Relaxed structures: BaCa3Mg4P4H4

In BaCa3Mg4P4H4, every P atom was replaced by Sb or Bi. Each began in the structure of BaCa3Mg4P4H4, and the atoms and the lattice relaxed within its symmetry.

BaCa3Mg4P4H4 (I4mm), relaxed in r2SCAN (VASP):
{"group": "I4mm", "cell": {"a": 5.873, "c": 17.358}, "sites": [["Ba", "2a", 0, 0, 0.0753], ["Ca", "2a", 0, 0, 0.5643], ["Ca", "4b", 0, 0.5, 0.4278], ["H", "8c", 0.2353, 0.2353, 0.4944], ["Mg", "8c", 0.2496, 0.2496, 0.7532], ["P", "2a", 0, 0, 0.3393], ["P", "2a", 0, 0, 0.8421], ["P", "4b", 0, 0.5, 0.1665]]}

BaCa3Mg4Sb4H4 (I4mm), relaxed in PBEsol (VASP):
{"group": "I4mm", "cell": {"a": 6.265, "c": 17.457}, "sites": [["Ba", "2a", 0, 0, 0.0639], ["Ca", "2a", 0, 0, 0.5538], ["Ca", "4b", 0, 0.5, 0.4422], ["H", "8c", 0.2343, 0.2343, 0.4956], ["Mg", "8c", 0.2499, 0.2499, 0.252], ["Sb", "2a", 0, 0, 0.3545], ["Sb", "2a", 0, 0, 0.857], ["Sb", "4b", 0, 0.5, 0.1481]]}

BaCa3Mg4Bi4H4 (I4mm), relaxed in PBEsol (VASP):
{"group": "I4mm", "cell": {"a": 6.338, "c": 17.807}, "sites": [["Ba", "2a", 0, 0, 0.0631], ["Bi", "2a", 0, 0, 0.3567], ["Bi", "2a", 0, 0, 0.8589], ["Bi", "4b", 0, 0.5, 0.1459], ["Ca", "2a", 0, 0, 0.553], ["Ca", "4b", 0, 0.5, 0.443], ["H", "8c", 0.2341, 0.2341, 0.4957], ["Mg", "8c", 0.2498, 0.2498, 0.2519]]}
